Relaxed structures from a DFT study of Ti at the coincidence interface of Ru(0001) with TiN(001)

They can include metastable forms and reference structures, such as a clean host or a free molecule. Learned potentials proposed many of the starting structures, and made any amorphous part.

A periodic cell (N44Ru95Ti45), relaxed in r2SCAN with the first 38 atoms held:
184
Lattice="-2.7043 9.368 0 -10.8172 0 0 -0.429 -0.5017 21.4518" pbc="T T T"
Ti -2.168 0.465 18.149
N -4.201 0.799 18.135
Ti -6.295 1.341 18.107
N -8.354 1.766 18.148
Ti -3.885 2.95 18.144
N -5.932 3.42 18.097
Ti -7.97 3.885 18.119
Ti -5.561 5.494 18.135
N -7.658 6.037 18.132
Ti -9.691 6.379 18.146
N -5.207 7.596 18.126
Ti -7.274 8.098 18.121
N -9.36 8.602 18.129
N -10.891 -0.011 18.208
Ti -10.409 2.086 18.245
N -1.807 2.53 18.185
N -10.05 4.297 18.181
Ti -12.274 4.745 18.24
N -3.506 5.061 18.154
N -11.797 6.827 18.204
Ti -3.165 7.312 18.187
Ti -11.395 8.887 18.195
Ru -6.598 -0.209 20.249
Ru -7.976 2.171 20.239
Ru -5.228 7.061 20.241
Ru -3.906 0.036 20.282
Ru -2.406 2.287 20.295
Ru -9.383 4.516 20.277
Ru -3.836 4.66 20.254
Ru -7.951 6.779 20.281
Ru -1.024 -0.087 20.388
Ru -5.298 2.245 20.419
Ru -6.622 4.506 20.42
Ru -10.725 6.883 20.445
Ru -9.309 -0.116 20.604
Ru -13.286 6.917 20.571
Ru -10.657 2.24 20.667
Ru -11.979 4.565 20.661
Ru -4.79 1.178 0.985
Ru -2.078 1.179 1.022
Ru -6.153 3.503 1.039
Ru -3.437 3.533 1.035
Ru -7.497 5.836 1.01
Ru -4.791 5.894 1.006
Ru -8.832 8.178 0.999
Ru -6.148 8.234 0.953
Ru -7.464 1.173 1.065
Ru -8.822 3.536 1.118
Ru -10.176 5.88 1.146
Ru -2.116 5.865 1.148
Ru -3.457 8.21 1.057
Ru -10.213 1.189 1.205
Ru -11.584 3.518 1.2
Ru -11.552 8.222 1.188
Ru -6.127 0.398 3.165
Ru -3.435 0.402 3.166
Ru -0.754 0.394 3.231
Ru -7.486 2.742 3.181
Ru -4.781 2.742 3.177
Ru -2.111 2.727 3.208
Ru -8.837 5.09 3.194
Ru -6.126 5.093 3.175
Ru -3.459 5.079 3.185
Ru -10.192 7.439 3.216
Ru -7.476 7.435 3.155
Ru -4.801 7.434 3.163
Ru -8.84 0.415 3.255
Ru -10.196 2.76 3.264
Ru -11.553 5.101 3.258
Ru -12.918 7.435 3.253
Ru -7.486 1.192 5.324
Ru -4.769 1.187 5.297
Ru -8.849 3.532 5.35
Ru -6.135 3.529 5.289
Ru -7.494 5.869 5.282
Ru -4.759 5.898 5.33
Ru -8.845 8.22 5.293
Ru -6.111 8.232 5.308
Ru -10.217 1.194 5.382
Ru -2.065 1.192 5.381
Ru -11.56 3.536 5.374
Ru -3.41 3.543 5.356
Ru -10.203 5.884 5.357
Ru -2.085 5.877 5.365
Ru -11.56 8.23 5.398
Ru -3.437 8.232 5.377
Ru -6.106 5.114 7.345
Ru -7.473 7.444 7.331
Ru -6.142 0.403 7.376
Ru -7.509 2.752 7.406
Ru -4.753 2.762 7.393
Ru -8.87 5.089 7.427
Ru -3.409 0.415 7.479
Ru -8.844 0.456 7.545
Ru -2.077 2.733 7.533
Ru -10.194 2.796 7.542
Ru -11.532 5.137 7.517
Ru -3.439 5.087 7.497
Ru -12.897 7.442 7.544
Ru -4.79 7.442 7.513
Ru -10.213 7.457 7.47
Ru -0.715 0.389 7.601
Ru -6.133 3.562 9.339
Ru -7.475 5.897 9.325
Ru -4.811 1.205 9.419
Ru -8.791 8.24 9.424
Ru -7.331 1.286 9.584
Ru -11.51 3.637 9.589
Ru -2.045 5.849 9.573
Ru -6.251 8.204 9.593
Ru -10.223 1.358 9.733
Ru -8.736 3.61 9.732
Ru -4.892 5.823 9.702
Ru -3.4 8.083 9.72
Ti -11.553 8.454 9.735
Ru -2.077 1.056 9.755
Ru -3.458 3.467 9.751
Ru -10.171 5.993 9.783
Ti -7.725 5.982 11.744
Ti -4.147 0.788 11.814
N -6.339 1.267 11.796
Ti -8.454 1.69 11.841
N -3.813 3.036 11.85
Ti -5.864 3.339 11.767
N -8.084 3.795 11.824
N -5.513 5.566 11.815
N -7.243 8.108 11.799
Ti -9.404 8.571 11.826
Ti -10.881 0.003 11.907
N -2.112 0.501 11.878
N -10.479 2.054 11.871
Ti -1.759 2.608 11.874
Ti -10.166 4.212 11.888
N -12.2 4.668 11.915
Ti -3.436 5.147 11.865
N -9.781 6.321 11.865
Ti -11.85 6.728 11.943
N -3.124 7.298 11.869
Ti -5.156 7.634 11.862
N -11.473 8.826 11.867
N -4.217 0.856 13.915
Ti -6.305 1.301 13.925
N -8.394 1.695 13.942
Ti -3.84 2.985 13.942
N -5.94 3.41 13.891
Ti -8.02 3.848 13.909
Ti -5.572 5.509 13.91
N -7.652 5.957 13.897
Ti -9.736 6.37 13.948
N -5.198 7.667 13.944
Ti -7.287 8.075 13.925
N -9.371 8.51 13.925
N -10.85 -0.001 13.979
Ti -2.129 0.46 13.967
Ti -10.484 2.097 13.991
N -1.752 2.559 13.976
N -10.114 4.244 13.975
Ti -12.207 4.682 14.002
N -3.475 5.118 13.962
N -11.834 6.8 13.986
Ti -3.108 7.275 13.987
Ti -11.465 8.903 13.958
Ti -4.211 0.823 16.022
N -6.301 1.288 16.031
N -3.846 2.976 16.048
Ti -5.932 3.408 16.008
N -8.02 3.845 16.031
N -5.567 5.535 16.033
Ti -7.648 5.997 16.021
Ti -5.195 7.639 16.045
N -7.286 8.095 16.033
Ti -9.372 8.56 16.033
Ti -10.844 0.02 16.077
N -2.122 0.427 16.066
Ti -8.392 1.715 16.055
N -10.482 2.135 16.109
Ti -1.749 2.582 16.097
Ti -10.115 4.236 16.096
N -12.194 4.683 16.117
Ti -3.481 5.11 16.065
N -9.74 6.394 16.058
Ti -11.827 6.802 16.075
N -3.102 7.238 16.091
N -11.466 8.95 16.093

A periodic cell (N44Ru95Ti45), relaxed in r2SCAN with the first 38 atoms held:
184
Lattice="-2.7043 9.368 0 -10.8172 0 0 -0.429 -0.5017 21.4518" pbc="T T T"
Ti -2.168 0.465 18.149
N -4.201 0.799 18.135
Ti -6.295 1.341 18.107
N -8.354 1.766 18.148
Ti -3.885 2.95 18.144
N -5.932 3.42 18.097
Ti -7.97 3.885 18.119
Ti -5.561 5.494 18.135
N -7.658 6.037 18.132
Ti -9.691 6.379 18.146
N -5.207 7.596 18.126
Ti -7.274 8.098 18.121
N -9.36 8.602 18.129
N -10.891 -0.011 18.208
Ti -10.409 2.086 18.245
N -1.807 2.53 18.185
N -10.05 4.297 18.181
Ti -12.274 4.745 18.24
N -3.506 5.061 18.154
N -11.797 6.827 18.204
Ti -3.165 7.312 18.187
Ti -11.395 8.887 18.195
Ru -6.598 -0.209 20.249
Ru -7.976 2.171 20.239
Ru -5.228 7.061 20.241
Ru -3.906 0.036 20.282
Ru -2.406 2.287 20.295
Ru -9.383 4.516 20.277
Ru -3.836 4.66 20.254
Ru -7.951 6.779 20.281
Ru -1.024 -0.087 20.388
Ru -5.298 2.245 20.419
Ru -6.622 4.506 20.42
Ru -10.725 6.883 20.445
Ru -9.309 -0.116 20.604
Ru -13.286 6.917 20.571
Ru -10.657 2.24 20.667
Ru -11.979 4.565 20.661
Ru -4.796 1.168 0.983
Ru -2.084 1.167 1.029
Ru -6.158 3.492 1.038
Ru -3.444 3.519 1.04
Ru -7.501 5.824 1.011
Ru -4.797 5.881 1.014
Ru -8.836 8.165 0.997
Ru -6.153 8.221 0.952
Ru -7.467 1.16 1.065
Ru -8.823 3.522 1.12
Ru -10.178 5.867 1.147
Ru -2.124 5.854 1.144
Ru -3.464 8.196 1.056
Ru -10.22 1.175 1.199
Ru -11.592 3.505 1.194
Ru -11.556 8.207 1.181
Ru -8.848 0.392 3.245
Ru -6.133 0.376 3.158
Ru -3.443 0.378 3.167
Ru -0.765 0.372 3.225
Ru -7.492 2.717 3.182
Ru -4.787 2.718 3.181
Ru -2.118 2.704 3.209
Ru -11.562 5.081 3.249
Ru -8.843 5.069 3.193
Ru -6.132 5.069 3.18
Ru -3.467 5.06 3.187
Ru -12.927 7.411 3.248
Ru -10.199 7.418 3.211
Ru -7.484 7.409 3.159
Ru -4.809 7.413 3.173
Ru -10.204 2.734 3.258
Ru -7.507 1.156 5.326
Ru -4.78 1.163 5.291
Ru -8.862 3.503 5.347
Ru -6.14 3.492 5.296
Ru -7.499 5.832 5.283
Ru -4.773 5.865 5.347
Ru -8.855 8.18 5.291
Ru -6.124 8.189 5.311
Ru -10.218 1.166 5.366
Ru -2.083 1.155 5.393
Ru -11.564 3.502 5.351
Ru -3.432 3.51 5.356
Ru -2.102 5.849 5.367
Ru -10.211 5.856 5.355
Ru -11.578 8.196 5.373
Ru -3.455 8.181 5.37
Ru -7.492 7.391 7.34
Ru -6.154 0.365 7.352
Ru -7.526 2.706 7.388
Ru -4.752 2.707 7.422
Ru -8.881 5.051 7.419
Ru -6.114 5.059 7.364
Ru -8.875 0.408 7.539
Ru -3.437 0.369 7.489
Ru -0.728 0.354 7.546
Ru -10.201 2.747 7.529
Ru -2.089 2.702 7.503
Ru -3.447 5.047 7.516
Ru -11.542 5.079 7.492
Ru -10.245 7.413 7.467
Ru -4.805 7.411 7.546
Ru -12.916 7.397 7.562
Ru -6.153 3.484 9.344
Ru -7.488 5.839 9.334
Ru -8.842 8.189 9.381
Ru -7.442 1.191 9.541
Ru -4.886 1.154 9.455
Ru -11.501 3.569 9.559
Ru -1.999 5.809 9.583
Ru -6.317 8.134 9.634
Ti -2.065 0.911 9.723
Ru -10.155 1.308 9.701
Ru -8.765 3.578 9.726
Ru -4.934 5.782 9.722
Ru -3.411 8.005 9.746
Ru -11.55 8.282 9.732
Ru -3.459 3.373 9.776
Ru -10.168 5.905 9.766
Ti -4.166 0.833 11.837
N -6.324 1.3 11.803
Ti -5.846 3.422 11.767
N -8.071 3.828 11.819
N -5.503 5.593 11.829
Ti -7.717 6.045 11.768
N -7.235 8.133 11.803
Ti -9.437 8.605 11.79
Ti -10.836 0.016 11.892
N -2.102 0.571 11.866
Ti -8.427 1.751 11.857
N -10.465 2.09 11.871
Ti -1.724 2.664 11.948
N -3.798 3.065 11.862
Ti -10.155 4.239 11.884
N -12.198 4.712 11.93
Ti -3.419 5.166 11.867
N -9.771 6.358 11.853
Ti -11.829 6.772 11.897
N -3.111 7.327 11.869
Ti -5.145 7.662 11.855
N -11.469 8.887 11.867
N -4.208 0.879 13.922
Ti -6.302 1.311 13.921
N -8.384 1.72 13.947
Ti -3.838 3.008 13.945
N -5.934 3.431 13.895
Ti -8.011 3.877 13.913
Ti -5.562 5.539 13.921
N -7.647 5.98 13.899
N -5.189 7.691 13.942
Ti -7.283 8.095 13.923
N -9.367 8.533 13.916
N -10.84 0.021 13.973
Ti -2.115 0.472 13.951
Ti -10.471 2.112 13.987
N -1.741 2.586 13.994
N -10.103 4.271 13.976
Ti -12.194 4.717 14.011
N -3.465 5.142 13.964
Ti -9.734 6.4 13.951
N -11.828 6.829 13.975
Ti -3.102 7.294 13.987
Ti -11.46 8.922 13.97
Ti -4.205 0.831 16.021
N -6.297 1.298 16.032
N -3.842 2.988 16.049
Ti -5.928 3.418 16.012
N -8.016 3.856 16.033
N -5.563 5.546 16.035
Ti -7.646 6.009 16.018
Ti -5.19 7.655 16.045
N -7.283 8.106 16.032
Ti -9.368 8.569 16.038
Ti -10.846 0.025 16.078
N -2.118 0.436 16.071
Ti -8.388 1.729 16.055
N -10.476 2.146 16.108
Ti -1.743 2.591 16.091
Ti -10.11 4.25 16.096
N -12.19 4.697 16.121
Ti -3.476 5.123 16.068
N -9.737 6.407 16.059
Ti -11.823 6.812 16.081
N -3.097 7.25 16.092
N -11.462 8.961 16.085

A periodic cell (N44Ru95Ti45), relaxed in r2SCAN with the first 38 atoms held:
184
Lattice="-2.7043 9.368 0 -10.8172 0 0 -0.429 -0.5017 21.4518" pbc="T T T"
Ti -2.168 0.465 18.149
N -4.201 0.799 18.135
Ti -6.295 1.341 18.107
N -8.354 1.766 18.148
Ti -3.885 2.95 18.144
N -5.932 3.42 18.097
Ti -7.97 3.885 18.119
Ti -5.561 5.494 18.135
N -7.658 6.037 18.132
Ti -9.691 6.379 18.146
N -5.207 7.596 18.126
Ti -7.274 8.098 18.121
N -9.36 8.602 18.129
N -10.891 -0.011 18.208
Ti -10.409 2.086 18.245
N -1.807 2.53 18.185
N -10.05 4.297 18.181
Ti -12.274 4.745 18.24
N -3.506 5.061 18.154
N -11.797 6.827 18.204
Ti -3.165 7.312 18.187
Ti -11.395 8.887 18.195
Ru -6.598 -0.209 20.249
Ru -7.976 2.171 20.239
Ru -5.228 7.061 20.241
Ru -3.906 0.036 20.282
Ru -2.406 2.287 20.295
Ru -9.383 4.516 20.277
Ru -3.836 4.66 20.254
Ru -7.951 6.779 20.281
Ru -1.024 -0.087 20.388
Ru -5.298 2.245 20.419
Ru -6.622 4.506 20.42
Ru -10.725 6.883 20.445
Ru -9.309 -0.116 20.604
Ru -13.286 6.917 20.571
Ru -10.657 2.24 20.667
Ru -11.979 4.565 20.661
Ru -4.791 1.179 0.986
Ru -2.08 1.182 1.024
Ru -6.155 3.504 1.038
Ru -3.438 3.535 1.034
Ru -7.498 5.839 1.012
Ru -4.793 5.896 1.009
Ru -8.833 8.179 0.998
Ru -6.148 8.235 0.953
Ru -7.466 1.174 1.065
Ru -8.824 3.537 1.118
Ru -2.117 5.867 1.15
Ru -3.457 8.21 1.058
Ru -10.215 1.189 1.205
Ru -11.585 3.518 1.2
Ru -10.177 5.881 1.15
Ru -11.553 8.221 1.185
Ru -6.127 0.403 3.159
Ru -3.437 0.404 3.164
Ru -0.757 0.397 3.235
Ru -7.488 2.742 3.183
Ru -4.783 2.746 3.176
Ru -2.112 2.73 3.21
Ru -8.84 5.093 3.198
Ru -6.127 5.095 3.173
Ru -3.46 5.083 3.187
Ru -10.193 7.441 3.217
Ru -7.481 7.437 3.16
Ru -4.803 7.436 3.168
Ru -8.845 0.42 3.252
Ru -10.199 2.76 3.265
Ru -11.555 5.101 3.257
Ru -12.922 7.438 3.255
Ru -7.503 1.193 5.329
Ru -4.768 1.198 5.29
Ru -8.858 3.534 5.348
Ru -6.138 3.528 5.287
Ru -7.496 5.879 5.278
Ru -4.758 5.904 5.331
Ru -8.842 8.217 5.287
Ru -6.118 8.235 5.318
Ru -10.213 1.2 5.394
Ru -2.072 1.195 5.38
Ru -11.559 3.534 5.375
Ru -3.413 3.549 5.358
Ru -10.205 5.89 5.371
Ru -2.093 5.893 5.37
Ru -11.573 8.234 5.372
Ru -3.435 8.227 5.386
Ru -6.14 0.424 7.349
Ru -6.105 5.112 7.33
Ru -7.482 7.442 7.344
Ru -7.518 2.753 7.405
Ru -4.761 2.768 7.4
Ru -8.866 5.1 7.425
Ru -3.418 0.42 7.487
Ru -2.082 2.733 7.543
Ru -11.534 5.128 7.501
Ru -3.437 5.093 7.503
Ru -4.796 7.447 7.519
Ru -10.221 7.464 7.468
Ru -0.725 0.397 7.597
Ru -8.859 0.454 7.555
Ru -10.196 2.803 7.563
Ru -12.894 7.449 7.574
Ru -6.153 3.58 9.338
Ru -7.444 5.895 9.343
Ru -4.834 1.204 9.431
Ru -8.796 8.267 9.383
Ru -7.388 1.248 9.561
Ru -11.521 3.635 9.613
Ru -2.032 5.868 9.591
Ru -6.286 8.215 9.614
Ru -10.183 1.35 9.729
Ru -3.479 3.455 9.736
Ru -8.748 3.62 9.743
Ru -4.87 5.832 9.707
Ru -3.4 8.105 9.703
Ru -2.078 1.057 9.759
Ti -10.081 6.038 9.778
Ru -11.546 8.331 9.757
Ti -7.694 5.985 11.748
Ti -4.151 0.778 11.816
N -6.335 1.257 11.795
N -3.809 3.034 11.844
Ti -5.865 3.324 11.758
N -8.073 3.78 11.831
N -12.181 4.67 11.819
N -5.504 5.564 11.814
N -9.791 6.301 11.843
N -7.237 8.099 11.8
Ti -9.446 8.545 11.794
Ti -10.868 0.008 11.895
N -2.111 0.498 11.877
Ti -8.439 1.694 11.861
N -10.473 2.053 11.883
Ti -1.759 2.598 11.872
Ti -10.146 4.158 11.948
Ti -3.434 5.146 11.861
Ti -11.884 6.79 11.947
N -3.116 7.298 11.88
Ti -5.142 7.639 11.86
N -11.485 8.861 11.877
N -4.217 0.852 13.913
Ti -6.303 1.28 13.924
Ti -3.839 2.985 13.938
N -5.934 3.404 13.89
Ti -8.005 3.845 13.918
Ti -5.566 5.509 13.905
N -7.648 5.954 13.898
Ti -9.737 6.372 13.938
N -5.196 7.668 13.943
Ti -7.286 8.074 13.921
N -9.37 8.505 13.916
N -10.851 -0.003 13.979
Ti -2.128 0.457 13.965
N -8.391 1.691 13.95
Ti -10.484 2.09 14.001
N -1.752 2.559 13.973
N -10.111 4.24 13.987
Ti -12.199 4.687 13.979
N -3.47 5.115 13.956
N -11.835 6.804 13.984
Ti -3.113 7.272 13.995
Ti -11.464 8.909 13.979
Ti -4.211 0.822 16.02
N -6.298 1.286 16.031
N -3.844 2.975 16.046
Ti -5.927 3.408 16.01
N -8.017 3.844 16.034
N -5.565 5.534 16.031
Ti -7.652 5.996 16.018
Ti -5.194 7.636 16.044
N -7.286 8.093 16.03
Ti -9.369 8.551 16.034
Ti -10.847 0.021 16.083
N -2.122 0.426 16.066
Ti -8.387 1.715 16.058
N -10.481 2.132 16.113
Ti -1.75 2.585 16.093
Ti -10.115 4.239 16.082
N -12.196 4.683 16.106
Ti -3.474 5.106 16.061
N -9.739 6.395 16.066
Ti -11.825 6.8 16.068
N -3.102 7.24 16.095
N -11.466 8.949 16.089

A periodic cell (N44Ru95Ti45), relaxed in r2SCAN with the first 38 atoms held:
184
Lattice="-2.7043 9.368 0 -10.8172 0 0 -0.429 -0.5017 21.4518" pbc="T T T"
Ti -2.168 0.465 18.149
N -4.201 0.799 18.135
Ti -6.295 1.341 18.107
N -8.354 1.766 18.148
Ti -3.885 2.95 18.144
N -5.932 3.42 18.097
Ti -7.97 3.885 18.119
Ti -5.561 5.494 18.135
N -7.658 6.037 18.132
Ti -9.691 6.379 18.146
N -5.207 7.596 18.126
Ti -7.274 8.098 18.121
N -9.36 8.602 18.129
N -10.891 -0.011 18.208
Ti -10.409 2.086 18.245
N -1.807 2.53 18.185
N -10.05 4.297 18.181
Ti -12.274 4.745 18.24
N -3.506 5.061 18.154
N -11.797 6.827 18.204
Ti -3.165 7.312 18.187
Ti -11.395 8.887 18.195
Ru -6.598 -0.209 20.249
Ru -7.976 2.171 20.239
Ru -5.228 7.061 20.241
Ru -3.906 0.036 20.282
Ru -2.406 2.287 20.295
Ru -9.383 4.516 20.277
Ru -3.836 4.66 20.254
Ru -7.951 6.779 20.281
Ru -1.024 -0.087 20.388
Ru -5.298 2.245 20.419
Ru -6.622 4.506 20.42
Ru -10.725 6.883 20.445
Ru -9.309 -0.116 20.604
Ru -13.286 6.917 20.571
Ru -10.657 2.24 20.667
Ru -11.979 4.565 20.661
Ru -4.799 1.167 0.984
Ru -2.088 1.168 1.021
Ru -6.163 3.494 1.037
Ru -3.446 3.521 1.045
Ru -7.505 5.826 1.01
Ru -4.8 5.882 1.011
Ru -8.839 8.167 0.998
Ru -6.156 8.222 0.955
Ru -7.47 1.161 1.064
Ru -8.828 3.525 1.121
Ru -10.181 5.868 1.148
Ru -2.127 5.854 1.144
Ru -3.465 8.199 1.056
Ru -10.224 1.175 1.199
Ru -11.596 3.508 1.194
Ru -11.559 8.209 1.184
Ru -8.859 0.396 3.249
Ru -6.139 0.375 3.161
Ru -3.448 0.382 3.169
Ru -0.769 0.374 3.228
Ru -7.5 2.721 3.179
Ru -4.795 2.723 3.177
Ru -2.126 2.709 3.207
Ru -8.849 5.073 3.196
Ru -6.138 5.073 3.18
Ru -3.47 5.06 3.192
Ru -12.934 7.418 3.247
Ru -10.205 7.418 3.213
Ru -7.49 7.414 3.162
Ru -4.817 7.416 3.167
Ru -10.21 2.736 3.255
Ru -11.57 5.081 3.253
Ru -7.516 1.162 5.32
Ru -4.784 1.155 5.288
Ru -8.873 3.51 5.345
Ru -6.153 3.504 5.283
Ru -7.505 5.839 5.293
Ru -4.789 5.868 5.335
Ru -8.862 8.176 5.292
Ru -6.136 8.203 5.325
Ru -10.237 1.165 5.38
Ru -2.098 1.157 5.369
Ru -11.577 3.513 5.355
Ru -3.433 3.515 5.372
Ru -10.226 5.857 5.362
Ru -2.101 5.857 5.356
Ru -11.584 8.201 5.379
Ru -3.457 8.193 5.378
Ru -6.171 0.367 7.341
Ru -7.537 2.708 7.374
Ru -4.779 2.718 7.406
Ru -8.896 5.055 7.419
Ru -6.114 5.062 7.374
Ru -7.495 7.399 7.355
Ru -8.888 0.415 7.536
Ru -3.439 0.384 7.512
Ru -2.098 2.702 7.511
Ru -10.214 2.758 7.53
Ru -11.559 5.087 7.518
Ru -3.455 5.062 7.488
Ru -10.253 7.416 7.468
Ru -4.818 7.408 7.533
Ru -0.757 0.354 7.592
Ru -12.923 7.413 7.556
Ru -7.494 5.822 9.335
Ru -4.89 1.132 9.438
Ru -6.195 3.504 9.355
Ru -8.852 8.198 9.386
Ru -7.44 1.193 9.52
Ru -11.502 3.594 9.592
Ru -2.025 5.842 9.584
Ru -6.325 8.168 9.646
Ru -10.209 1.293 9.689
Ti -3.515 3.352 9.747
Ru -8.787 3.568 9.719
Ru -4.922 5.786 9.729
Ru -3.411 8.046 9.719
Ru -2.104 1.021 9.766
Ru -10.17 5.929 9.77
Ru -11.554 8.294 9.753
Ti -4.136 0.832 11.815
N -6.312 1.302 11.809
Ti -8.429 1.734 11.847
N -3.778 3.093 11.835
Ti -5.857 3.413 11.756
N -8.071 3.82 11.815
N -12.199 4.692 11.846
N -5.501 5.601 11.833
Ti -7.69 6.072 11.757
N -7.224 8.144 11.806
Ti -9.426 8.611 11.796
Ti -10.836 0.003 11.889
N -2.091 0.523 11.88
N -10.462 2.078 11.872
Ti -1.698 2.592 11.937
Ti -10.143 4.238 11.88
Ti -3.424 5.22 11.945
N -9.761 6.357 11.852
Ti -11.823 6.776 11.899
N -3.1 7.318 11.881
Ti -5.132 7.671 11.865
N -11.461 8.886 11.873
N -4.204 0.879 13.916
Ti -6.297 1.312 13.922
N -8.379 1.716 13.942
Ti -3.83 3.006 13.935
N -5.928 3.432 13.891
Ti -8.009 3.872 13.902
Ti -5.568 5.539 13.922
N -7.644 5.98 13.899
Ti -9.728 6.395 13.944
N -5.184 7.692 13.949
Ti -7.281 8.106 13.928
N -9.36 8.533 13.916
N -10.833 0.018 13.976
Ti -2.111 0.466 13.971
Ti -10.466 2.112 13.99
N -1.736 2.577 13.989
N -10.1 4.267 13.971
Ti -12.189 4.698 13.988
N -3.46 5.143 13.98
N -11.819 6.823 13.974
Ti -3.092 7.295 14.003
Ti -11.449 8.921 13.972
Ti -4.205 0.839 16.022
N -6.293 1.3 16.03
Ti -5.922 3.417 16.012
N -8.014 3.856 16.03
N -5.562 5.546 16.037
Ti -7.646 6.005 16.02
N -7.281 8.106 16.034
Ti -9.365 8.568 16.036
Ti -10.837 0.023 16.084
N -2.114 0.435 16.067
Ti -8.385 1.731 16.054
N -10.473 2.144 16.11
Ti -1.743 2.59 16.084
N -3.841 2.985 16.057
Ti -10.111 4.251 16.091
N -12.187 4.695 16.11
Ti -3.472 5.118 16.054
N -9.735 6.405 16.057
Ti -11.818 6.806 16.078
N -3.094 7.251 16.098
Ti -5.192 7.653 16.05
N -11.459 8.96 16.087

A periodic cell (N44Ru95Ti45), relaxed in r2SCAN with the first 38 atoms held:
184
Lattice="-2.7043 9.368 0 -10.8172 0 0 -0.429 -0.5017 21.4518" pbc="T T T"
Ti -2.168 0.465 18.149
N -4.201 0.799 18.135
Ti -6.295 1.341 18.107
N -8.354 1.766 18.148
Ti -3.885 2.95 18.144
N -5.932 3.42 18.097
Ti -7.97 3.885 18.119
Ti -5.561 5.494 18.135
N -7.658 6.037 18.132
Ti -9.691 6.379 18.146
N -5.207 7.596 18.126
Ti -7.274 8.098 18.121
N -9.36 8.602 18.129
N -10.891 -0.011 18.208
Ti -10.409 2.086 18.245
N -1.807 2.53 18.185
N -10.05 4.297 18.181
Ti -12.274 4.745 18.24
N -3.506 5.061 18.154
N -11.797 6.827 18.204
Ti -3.165 7.312 18.187
Ti -11.395 8.887 18.195
Ru -6.598 -0.209 20.249
Ru -7.976 2.171 20.239
Ru -5.228 7.061 20.241
Ru -3.906 0.036 20.282
Ru -2.406 2.287 20.295
Ru -9.383 4.516 20.277
Ru -3.836 4.66 20.254
Ru -7.951 6.779 20.281
Ru -1.024 -0.087 20.388
Ru -5.298 2.245 20.419
Ru -6.622 4.506 20.42
Ru -10.725 6.883 20.445
Ru -9.309 -0.116 20.604
Ru -13.286 6.917 20.571
Ru -10.657 2.24 20.667
Ru -11.979 4.565 20.661
Ru -4.796 1.18 0.986
Ru -2.083 1.184 1.024
Ru -6.158 3.503 1.039
Ru -3.443 3.536 1.035
Ru -7.501 5.838 1.011
Ru -4.797 5.896 1.009
Ru -8.836 8.179 0.995
Ru -6.153 8.235 0.951
Ru -7.469 1.174 1.068
Ru -8.827 3.539 1.119
Ru -10.181 5.883 1.147
Ru -2.121 5.868 1.148
Ru -3.461 8.211 1.054
Ru -10.219 1.191 1.205
Ru -11.589 3.52 1.202
Ru -11.557 8.221 1.186
Ru -8.853 0.42 3.25
Ru -6.132 0.401 3.16
Ru -3.445 0.405 3.159
Ru -0.764 0.401 3.235
Ru -7.495 2.744 3.185
Ru -4.791 2.747 3.178
Ru -2.119 2.732 3.208
Ru -8.846 5.097 3.195
Ru -6.135 5.096 3.178
Ru -3.468 5.085 3.188
Ru -10.199 7.442 3.212
Ru -7.487 7.438 3.159
Ru -4.811 7.437 3.163
Ru -10.207 2.76 3.267
Ru -11.563 5.108 3.256
Ru -12.93 7.442 3.253
Ru -7.508 1.203 5.33
Ru -4.78 1.195 5.29
Ru -8.854 3.545 5.34
Ru -6.15 3.527 5.296
Ru -7.508 5.878 5.286
Ru -4.771 5.903 5.338
Ru -8.86 8.217 5.293
Ru -6.129 8.235 5.309
Ru -10.226 1.201 5.402
Ru -2.086 1.208 5.375
Ru -11.585 3.544 5.371
Ru -3.424 3.55 5.361
Ru -10.213 5.891 5.362
Ru -2.104 5.893 5.37
Ru -11.576 8.231 5.378
Ru -3.448 8.226 5.371
Ru -6.118 5.115 7.343
Ru -7.491 7.448 7.347
Ru -6.15 0.419 7.359
Ru -7.54 2.753 7.415
Ru -4.768 2.767 7.398
Ru -8.883 5.094 7.433
Ru -3.433 0.419 7.477
Ru -8.861 0.45 7.514
Ru -10.216 2.813 7.541
Ru -11.558 5.147 7.508
Ru -3.45 5.101 7.503
Ru -4.811 7.444 7.518
Ru -10.245 7.46 7.481
Ru -0.754 0.402 7.578
Ru -2.091 2.735 7.554
Ru -12.913 7.48 7.561
Ru -6.153 3.569 9.337
Ru -7.473 5.881 9.329
Ru -4.835 1.205 9.427
Ru -8.84 8.262 9.385
Ru -7.378 1.258 9.57
Ti -10.27 1.444 9.632
Ru -11.602 3.677 9.642
Ru -2.035 5.934 9.571
Ru -6.293 8.197 9.609
Ru -3.49 3.453 9.746
Ru -8.706 3.656 9.745
Ru -4.909 5.84 9.715
Ru -3.442 8.088 9.7
Ru -2.108 1.056 9.786
Ru -10.159 5.963 9.761
Ru -11.569 8.397 9.781
Ti -4.16 0.78 11.828
N -6.324 1.267 11.806
Ti -5.852 3.347 11.761
N -8.061 3.8 11.827
N -5.501 5.566 11.819
Ti -7.717 6.007 11.77
N -7.24 8.104 11.799
Ti -9.44 8.569 11.798
Ti -10.852 -0.024 11.938
N -2.115 0.485 11.883
Ti -8.409 1.705 11.899
N -10.446 2.011 11.89
Ti -1.745 2.571 11.872
N -3.801 3.036 11.852
Ti -10.145 4.18 11.868
N -12.173 4.636 11.867
Ti -3.42 5.146 11.857
N -9.773 6.329 11.853
Ti -11.832 6.754 11.892
N -3.109 7.287 11.869
Ti -5.145 7.636 11.86
N -11.482 8.869 11.882
N -4.212 0.853 13.92
Ti -6.291 1.294 13.935
Ti -3.832 2.989 13.94
N -5.93 3.409 13.893
Ti -8.007 3.863 13.913
Ti -5.557 5.511 13.907
N -7.647 5.959 13.898
Ti -9.742 6.369 13.945
N -5.191 7.665 13.944
Ti -7.288 8.07 13.928
N -9.367 8.509 13.919
N -10.845 -0.012 13.988
Ti -2.126 0.451 13.967
N -8.381 1.694 13.96
Ti -10.478 2.095 13.981
N -1.743 2.553 13.974
N -10.105 4.242 13.966
Ti -12.19 4.674 13.986
N -3.461 5.113 13.954
N -11.828 6.796 13.968
Ti -3.101 7.254 13.986
Ti -11.455 8.893 13.974
Ti -4.208 0.821 16.023
N -6.296 1.287 16.035
N -3.841 2.975 16.047
Ti -5.925 3.41 16.012
N -8.017 3.846 16.033
N -5.562 5.533 16.033
Ti -7.647 5.997 16.017
Ti -5.191 7.635 16.045
N -7.283 8.094 16.034
Ti -9.368 8.556 16.038
Ti -10.842 0.015 16.08
N -2.119 0.424 16.066
Ti -8.389 1.72 16.054
N -10.478 2.133 16.114
Ti -1.74 2.582 16.095
Ti -10.113 4.236 16.094
N -12.19 4.681 16.108
Ti -3.474 5.107 16.063
N -9.738 6.393 16.056
Ti -11.824 6.794 16.077
N -3.097 7.234 16.092
N -11.463 8.947 16.087
